Relaxed structures: P2/c GdTaO4(010) on Fd-3m Si(110)

3 cells of GdTaO4(010) on 4 of Si(110), with [10-1] along [1-10]; the film is strained by +4.6% and −2.2% in the plane and −0.2% along its normal. The learned potential PET-MAD placed the film on the substrate, for up to three pairs of terminations. DFT then relaxed up to 6 Å on each side of the interface, with the rest of the substrate held and the rest of the film rigid, and the same atoms of each slab alone.

The interface (24 Gd, 8 H, 96 O, 96 Si and 24 Ta atoms), relaxed in r2SCAN+rVV10:
248
Lattice="-7.6806 0 0 -3.8403 -10.862 0 0 0 60.48" pbc="T T F"
H -7.673 -8.639 7.918
H -3.832 -8.639 7.918
H -9.589 -6.282 7.918
H -5.749 -6.282 7.918
H -7.673 -3.208 7.918
H -3.832 -3.208 7.918
H -5.749 -0.851 7.918
H -1.909 -0.851 7.918
Si -9.593 -10.842 9.133
Si -5.753 -10.842 9.133
Si -7.672 -9.507 9.134
Si -3.832 -9.507 9.134
Si -5.753 -5.411 9.133
Si -1.913 -5.411 9.133
Si -7.672 -4.076 9.134
Si -3.832 -4.076 9.134
Si -7.675 -8.139 11.034
Si -3.834 -8.139 11.034
Si -9.594 -6.785 11.033
Si -5.754 -6.785 11.033
Si -7.675 -2.708 11.034
Si -3.835 -2.708 11.034
Si -5.754 -1.354 11.033
Si -1.913 -1.354 11.033
Si -9.598 -10.858 12.948
Si -5.758 -10.858 12.948
Si -7.677 -9.503 12.946
Si -3.836 -9.503 12.946
Si -9.598 -5.427 12.948
Si -5.758 -5.427 12.948
Si -7.677 -4.072 12.946
Si -3.836 -4.072 12.946
Si -7.681 -8.146 14.861
Si -3.84 -8.146 14.861
Si -9.601 -6.789 14.861
Si -5.76 -6.789 14.861
Si -7.681 -2.716 14.861
Si -3.84 -2.716 14.861
Si -5.76 -1.358 14.861
Si -1.92 -1.358 14.861
Si -7.681 -9.504 16.781
Si -3.84 -9.504 16.781
Si -5.76 -5.431 16.781
Si -1.92 -5.431 16.781
Si -7.681 -4.073 16.781
Si -3.84 -4.073 16.781
Si -5.76 0 16.781
Si -1.92 0 16.781
Si -7.681 -8.146 18.701
Si -3.84 -8.146 18.701
Si -9.601 -6.789 18.701
Si -5.76 -6.789 18.701
Si -7.681 -2.716 18.701
Si -3.84 -2.716 18.701
Si -5.76 -1.358 18.701
Si -1.92 -1.358 18.701
Si -7.681 -9.504 20.622
Si -3.84 -9.504 20.622
Si -5.76 -5.431 20.622
Si -1.92 -5.431 20.622
Si -7.681 -4.073 20.622
Si -3.84 -4.073 20.622
Si -5.76 0 20.622
Si -1.92 0 20.622
Si -7.681 -8.146 22.542
Si -3.84 -8.146 22.542
Si -9.601 -6.789 22.542
Si -5.76 -6.789 22.542
Si -7.681 -2.716 22.542
Si -3.84 -2.716 22.542
Si -5.76 -1.358 22.542
Si -1.92 -1.358 22.542
Si -7.681 -9.504 24.462
Si -3.84 -9.504 24.462
Si -5.76 -5.431 24.462
Si -1.92 -5.431 24.462
Si -7.681 -4.073 24.462
Si -3.84 -4.073 24.462
Si -5.76 0 24.462
Si -1.92 0 24.462
Si -5.768 -6.877 26.307
Si -7.669 -2.641 26.335
Si -7.698 -8.213 26.388
Si -3.84 -8.206 26.437
Si -9.608 -6.847 26.36
Si -3.822 -2.672 26.403
Si -1.9 -1.312 26.386
Si -5.752 -1.289 26.46
Si -5.764 -5.421 28.086
Si -7.66 -4.112 28.133
Si -9.553 -5.433 28.226
Si -3.836 -4.153 28.247
Si -7.648 -9.565 28.315
Si -1.887 -0.03 28.348
Si -9.638 -10.853 28.491
Si -3.857 -9.451 28.491
Si -7.369 -8.19 30.15
Si -3.84 -7.651 30.129
Si -9.285 -6.858 30.064
Si -5.837 -6.392 30.147
Si -7.828 -2.875 30.065
Si -3.96 -2.759 30.098
Si -2.024 -1.466 30.171
Si -5.902 -1.505 30.339
O -9.032 -6.189 31.64
O -8.019 -3.672 31.658
O -4.051 -3.31 31.762
O -4.303 -10.273 31.899
O -3.919 -7.65 31.882
O -7.95 -10.852 32.088
Gd -4.43 -5.356 32.651
Gd -0.61 -1.488 32.726
Gd -8.258 -8.842 32.788
Ta -4.498 -1.588 32.846
Ta -8.272 -5.064 32.967
Ta -4.392 -8.998 33.152
O -6.433 -5.18 33.654
O -2.634 -1.671 33.746
O -6.226 -1.606 33.747
O -6.252 -8.857 33.771
O -2.403 -5.132 33.772
O -10.256 -8.885 33.917
O -8.133 -6.872 34.287
O -8.38 -3.472 34.33
O -4.565 -7.058 34.413
O -4.352 -3.38 34.385
O -4.304 -10.616 34.508
O -8.411 -10.769 34.56
Ta -2.565 -3.397 35.11
Ta -6.363 -7.003 35.165
Ta -10.15 -10.625 35.293
Gd -6.376 -10.715 35.54
Gd -2.505 -6.981 35.542
Gd -6.341 -3.366 35.502
O -6.75 -8.421 36.309
O -6.018 -5.583 36.312
O -2.911 -4.814 36.325
O -2.13 -2.008 36.322
O -9.847 -9.192 36.442
O -6.711 -1.228 36.388
O -4.828 -10.249 37.288
O -4.042 -7.401 37.286
O -8.669 -6.628 37.288
O -7.883 -3.78 37.286
O -4.828 -3.007 37.288
O -4.042 -0.159 37.286
Gd -8.277 -8.824 38.092
Gd -4.437 -5.204 38.092
Gd -0.596 -1.583 38.092
Ta -4.436 -8.824 38.453
Ta -8.277 -5.203 38.453
Ta -4.436 -1.583 38.453
O -10.291 -8.902 39.196
O -6.264 -8.743 39.2
O -6.45 -5.281 39.196
O -2.424 -5.122 39.2
O -2.61 -1.661 39.196
O -6.264 -1.502 39.2
O -8.368 -10.712 39.874
O -4.343 -10.554 39.879
O -4.528 -7.092 39.874
O -8.183 -6.933 39.879
O -8.368 -3.471 39.874
O -4.343 -3.313 39.879
Ta -10.195 -10.636 40.621
Ta -6.355 -7.015 40.621
Ta -2.515 -3.395 40.621
Gd -6.358 -10.636 40.982
Gd -2.517 -7.015 40.982
Gd -6.358 -3.394 40.982
O -9.8 -9.21 41.784
O -6.746 -8.437 41.79
O -5.96 -5.589 41.784
O -2.906 -4.816 41.79
O -2.119 -1.968 41.784
O -6.746 -1.196 41.79
O -4.828 -10.249 42.739
O -4.042 -7.401 42.737
O -8.669 -6.628 42.739
O -7.883 -3.78 42.737
O -4.828 -3.007 42.739
O -4.042 -0.159 42.737
Gd -8.277 -8.824 43.543
Gd -4.437 -5.204 43.543
Gd -0.596 -1.583 43.543
Ta -4.436 -8.824 43.904
Ta -8.277 -5.203 43.904
Ta -4.436 -1.583 43.904
O -10.291 -8.902 44.647
O -6.45 -5.281 44.647
O -2.61 -1.661 44.647
O -6.264 -8.743 44.651
O -2.424 -5.122 44.651
O -6.264 -1.502 44.651
O -8.368 -10.712 45.325
O -4.343 -10.554 45.33
O -4.528 -7.092 45.325
O -8.183 -6.933 45.33
O -8.368 -3.471 45.325
O -4.343 -3.313 45.33
Ta -10.195 -10.636 46.072
Ta -6.355 -7.015 46.072
Ta -2.515 -3.395 46.072
Gd -6.358 -10.636 46.433
Gd -2.517 -7.015 46.433
Gd -6.358 -3.394 46.433
O -9.8 -9.21 47.235
O -6.746 -8.437 47.241
O -5.96 -5.589 47.235
O -2.906 -4.816 47.241
O -2.119 -1.968 47.235
O -6.746 -1.196 47.241
O -4.786 -10.28 48.148
O -4.086 -7.369 48.149
O -8.626 -6.659 48.148
O -7.927 -3.749 48.149
O -4.786 -3.038 48.148
O -4.086 -0.128 48.149
Gd -8.279 -8.823 48.977
Gd -4.438 -5.203 48.977
Gd -0.598 -1.582 48.977
Ta -4.44 -8.824 49.269
Ta -8.281 -5.203 49.269
Ta -4.44 -1.583 49.269
O -10.33 -8.873 50.006
O -6.231 -8.774 50.01
O -6.49 -5.253 50.006
O -2.39 -5.154 50.01
O -2.65 -1.632 50.006
O -6.231 -1.533 50.01
O -8.371 -10.622 50.806
O -4.347 -10.646 50.806
O -8.187 -7.025 50.806
O -4.531 -7.001 50.806
O -8.371 -3.381 50.806
O -4.347 -3.404 50.806
Ta -10.199 -10.633 51.568
Ta -6.359 -7.013 51.568
Ta -2.518 -3.392 51.568
Gd -6.359 -10.633 51.717
Gd -2.519 -7.012 51.717
Gd -6.359 -3.391 51.717
O -10.182 -9.121 52.624
O -6.375 -8.524 52.626
O -6.341 -5.5 52.624
O -2.534 -4.904 52.626
O -2.501 -1.88 52.624
O -6.375 -1.283 52.626

The strained slab of P2/c GdTaO4(010) alone (24 Gd, 96 O and 24 Ta atoms), relaxed in r2SCAN+rVV10:
144
Lattice="-7.6806 0 0 -3.8403 -10.862 0 0 0 34.56" pbc="T T F"
O -4.438 -10.373 6.859
O -4.401 -7.394 6.858
O -8.279 -6.752 6.859
O -8.241 -3.773 6.858
O -4.438 -3.132 6.859
O -4.401 -0.152 6.858
Gd -8.259 -8.883 7.738
Gd -4.419 -5.263 7.738
Gd -8.259 -1.642 7.738
Ta -4.419 -8.883 7.939
Ta -8.259 -5.262 7.939
Ta -4.419 -1.642 7.939
O -10.271 -8.867 8.702
O -6.248 -8.898 8.703
O -2.408 -5.278 8.703
O -6.431 -5.247 8.702
O -6.248 -1.657 8.703
O -2.591 -1.626 8.702
O -8.396 -10.746 9.482
O -4.283 -10.641 9.483
O -4.555 -7.125 9.482
O -8.123 -7.021 9.483
O -8.396 -3.504 9.482
O -4.283 -3.4 9.483
Ta -10.18 -10.695 10.231
Ta -6.339 -7.074 10.231
Ta -2.499 -3.453 10.231
Gd -6.34 -10.694 10.529
Gd -10.18 -7.073 10.529
Gd -6.34 -3.453 10.529
O -9.841 -9.251 11.363
O -6.677 -8.517 11.364
O -6.001 -5.63 11.363
O -2.837 -4.896 11.364
O -2.161 -2.009 11.363
O -6.677 -1.276 11.364
O -4.812 -10.309 12.305
O -4.026 -7.46 12.303
O -8.653 -6.688 12.305
O -7.866 -3.84 12.303
O -4.812 -3.067 12.305
O -4.026 -0.219 12.303
Gd -8.261 -8.884 13.109
Gd -4.421 -5.263 13.109
Gd -0.58 -1.643 13.109
Ta -4.42 -8.884 13.47
Ta -8.261 -5.263 13.47
Ta -4.42 -1.642 13.47
O -10.274 -8.962 14.213
O -6.248 -8.803 14.216
O -6.434 -5.341 14.213
O -2.408 -5.182 14.216
O -2.594 -1.72 14.213
O -6.248 -1.561 14.216
O -8.352 -10.772 14.891
O -4.327 -10.614 14.896
O -4.512 -7.151 14.891
O -8.167 -6.993 14.896
O -8.352 -3.531 14.891
O -4.327 -3.372 14.896
Ta -10.179 -10.696 15.638
Ta -6.339 -7.075 15.638
Ta -2.499 -3.454 15.638
Gd -6.342 -10.695 15.999
Gd -2.501 -7.075 15.999
Gd -6.342 -3.454 15.999
O -9.784 -9.27 16.801
O -6.73 -8.497 16.807
O -5.944 -5.649 16.801
O -2.89 -4.876 16.807
O -2.103 -2.028 16.801
O -6.73 -1.256 16.807
O -4.812 -10.309 17.756
O -4.026 -7.46 17.754
O -8.653 -6.688 17.756
O -7.866 -3.84 17.754
O -4.812 -3.067 17.756
O -4.026 -0.219 17.754
Gd -8.261 -8.884 18.56
Gd -4.421 -5.263 18.56
Gd -0.58 -1.643 18.56
Ta -4.42 -8.884 18.921
Ta -8.261 -5.263 18.921
Ta -4.42 -1.642 18.921
O -10.274 -8.962 19.664
O -6.248 -8.803 19.667
O -6.434 -5.341 19.664
O -2.408 -5.182 19.667
O -2.594 -1.72 19.664
O -6.248 -1.561 19.667
O -8.352 -10.772 20.342
O -4.327 -10.614 20.347
O -4.512 -7.151 20.342
O -8.167 -6.993 20.347
O -8.352 -3.531 20.342
O -4.327 -3.372 20.347
Ta -10.179 -10.696 21.089
Ta -6.339 -7.075 21.089
Ta -2.499 -3.454 21.089
Gd -6.342 -10.695 21.45
Gd -2.501 -7.075 21.45
Gd -6.342 -3.454 21.45
O -9.784 -9.27 22.252
O -6.73 -8.497 22.258
O -5.944 -5.649 22.252
O -2.89 -4.876 22.258
O -2.103 -2.028 22.252
O -6.73 -1.256 22.258
O -4.77 -10.339 23.165
O -4.07 -7.429 23.166
O -8.61 -6.719 23.165
O -7.911 -3.808 23.166
O -4.77 -3.098 23.165
O -4.07 -0.188 23.166
Gd -8.263 -8.883 23.994
Gd -4.422 -5.262 23.994
Gd -0.582 -1.642 23.994
Ta -4.424 -8.884 24.286
Ta -8.264 -5.263 24.286
Ta -4.424 -1.642 24.286
O -10.314 -8.933 25.023
O -6.215 -8.834 25.027
O -6.474 -5.312 25.023
O -2.374 -5.213 25.027
O -2.633 -1.692 25.023
O -6.215 -1.593 25.027
O -8.355 -10.682 25.823
O -4.331 -10.706 25.822
O -8.171 -7.085 25.822
O -4.515 -7.061 25.823
O -4.331 -3.464 25.822
O -8.355 -3.44 25.823
Ta -10.183 -10.693 26.584
Ta -6.342 -7.073 26.584
Ta -2.502 -3.452 26.584
Gd -6.343 -10.692 26.733
Gd -2.503 -7.072 26.733
Gd -6.343 -3.451 26.733
O -10.166 -9.181 27.64
O -6.359 -8.584 27.642
O -6.325 -5.56 27.64
O -2.518 -4.963 27.642
O -2.485 -1.939 27.64
O -6.359 -1.343 27.642
